Relaxed surfaces of MgLi5In2 (R-3m)

Miller indices refer to the conventional cell with roughly a = 4.7 Å, c = 23.0 Å. A slab's termination, or an adsorbate's site, needn't be the most stable one. Unless it was free, the lattice is the bulk crystal's, which may come from another functional.

A (0001) slab (8 In, 20 Li and 4 Mg atoms), relaxed in r2SCAN:
32
Lattice="4.708 0 0 0 8.1546 0 0 0 29.7277" pbc="T T F"
Li 0 0.022 7.51
Li 2.354 1.719 8.001
Li 0 5.199 8.008
In 2.354 6.943 8.942
In 0 2.598 9.245
Li 2.354 4.14 9.848
Li 0 8.073 10.158
Mg 2.354 1.395 10.957
Mg 0 5.364 10.986
Li 2.354 6.788 11.909
Li 0 2.7 12.084
In 2.354 4.088 12.889
In 0 8.131 12.962
Li 2.354 1.373 13.903
Li 0 5.41 13.904
Li 2.354 6.817 14.823
Li 0 2.697 14.904
Li 2.354 4.103 15.824
Li 0 8.141 15.824
In 2.354 1.383 16.765
In 0 5.426 16.838
Li 2.354 6.814 17.644
Li 0 2.726 17.819
Mg 2.354 4.15 18.742
Mg 0 8.119 18.771
Li 2.354 1.441 19.57
Li 0 5.374 19.879
In 2.354 6.916 20.483
In 0 2.571 20.786
Li 2.354 4.315 21.72
Li 0 7.795 21.726
Li 2.354 1.337 22.218

A (0001) slab (4 In, 10 Li and 2 Mg atoms), relaxed in r2SCAN with the first 6 atoms held:
16
Lattice="4.708 0 0 -2.354 4.0773 0 0 0 28.8036" pbc="T T F"
Li 0 2.718 12.021
In 0 0 12.901
Li 2.354 1.359 13.94
Li 0 2.718 14.864
Li 0 0 15.788
In 2.354 1.359 16.827
Li 0 0 7.327
Li 2.354 1.359 8.214
In 0 2.718 8.98
Li 0 0 10.051
Mg 2.354 1.359 11.035
Li 0 2.718 17.604
Mg 0 0 18.688
Li 2.354 1.359 19.862
In 0 2.718 20.405
Li 0 0 21.637

A (11-20) slab (10 In, 25 Li and 5 Mg atoms), relaxed in r2SCAN:
40
Lattice="8.1546 0 0 2.7182 7.6939 0 0 0 23.7561" pbc="T T F"
Li 5.326 0.938 6.898
Li 5.546 6.756 6.898
Li 8.225 2.987 7.005
Li 2.648 4.707 7.005
Mg 0 0 7.343
In 2.641 1.852 7.373
In 8.232 5.842 7.373
Li 5.436 3.847 7.463
In 6.766 1.891 9.33
In 4.107 5.803 9.33
Mg 4.077 0 9.445
Li 1.359 3.847 9.447
Li 4.071 2.928 9.613
Li 6.802 4.766 9.613
Li 1.323 0.987 9.676
Li 9.55 6.707 9.676
Mg 0 0 11.878
Li 5.477 1.024 11.878
In 2.747 1.906 11.878
Li 8.131 2.898 11.878
Li 5.436 3.847 11.878
Li 2.741 4.796 11.878
In 8.125 5.787 11.878
Li 5.396 6.67 11.878
Li 1.323 0.987 14.08
Li 4.071 2.928 14.143
Li 6.802 4.766 14.143
Li 9.55 6.707 14.08
Mg 4.077 0 14.311
Li 1.359 3.847 14.309
In 6.766 1.891 14.426
In 4.107 5.803 14.426
Li 5.436 3.847 16.293
Mg 0 0 16.414
In 2.641 1.852 16.383
In 8.232 5.842 16.383
Li 8.225 2.987 16.751
Li 2.648 4.707 16.751
Li 5.326 0.938 16.858
Li 5.546 6.756 16.858

A (01-18) slab (10 In, 25 Li and 5 Mg atoms), relaxed in r2SCAN:
40
Lattice="4.708 0 0 0 13.3196 0 0 0 23.8297" pbc="T T F"
Li 0 11.727 6.846
Li 0 8.282 6.888
Li 0 1.504 7.149
Li 0 5.136 7.104
In 2.354 6.821 7.445
Mg 2.354 10.033 7.409
In 2.354 13.171 7.427
Li 2.354 3.288 7.496
In 0 10.008 9.338
In 0 3.355 9.449
Mg 0 6.731 9.524
Li 0 13.235 9.474
Li 2.354 1.626 9.631
Li 2.354 4.994 9.602
Li 2.354 8.442 9.773
Li 2.354 11.616 9.791
In 2.354 0.009 11.947
Li 0 1.679 11.873
Mg 2.354 3.341 11.915
In 2.354 6.673 11.883
Li 0 8.433 11.94
Li 2.354 10.001 11.915
Li 0 11.569 11.889
Li 0 5.004 11.957
Li 2.354 8.387 14.039
Li 2.354 11.56 14.057
Li 2.354 1.688 14.228
Li 2.354 5.056 14.198
Mg 0 13.272 14.305
In 0 3.327 14.381
Li 0 6.767 14.356
In 0 9.994 14.492
Li 2.354 3.395 16.334
In 2.354 6.831 16.403
Mg 2.354 9.969 16.421
In 2.354 13.181 16.385
Li 0 1.547 16.726
Li 0 5.178 16.681
Li 0 11.721 16.942
Li 0 8.275 16.984

A (10-14) slab (8 In, 20 Li and 4 Mg atoms), relaxed in r2SCAN with the first 16 atoms held:
32
Lattice="4.708 0 0 0 9.4207 0 0 0 26.0417" pbc="T T F"
Mg 0 0 10.523
In 2.354 2.323 10.545
Li 0 4.71 10.523
In 2.354 7.098 10.5
Li 0 2.389 12.163
Li 2.354 4.74 12.166
Li 0 7.034 12.209
Li 2.354 9.385 12.212
In 0 0.03 13.83
Mg 2.354 2.353 13.852
In 0 4.676 13.875
Li 2.354 7.063 13.852
Li 0 2.317 15.542
Li 2.354 4.741 15.493
Li 0 7.093 15.496
Li 2.354 9.387 15.539
Li 2.354 2.406 6.831
Mg 2.354 7.036 7.198
In 0 4.861 7.279
In 0 9.235 7.255
Li 0 2.357 8.73
Li 2.354 0.084 8.784
Li 2.354 4.631 8.863
Li 0 7.034 8.969
Li 0 9.399 17.045
Mg 0 4.721 17.128
In 2.354 2.393 17.279
In 2.354 7.02 17.304
Li 0 2.321 18.918
Li 2.354 9.417 18.865
Li 2.354 4.705 18.994
Li 0 7.089 18.95
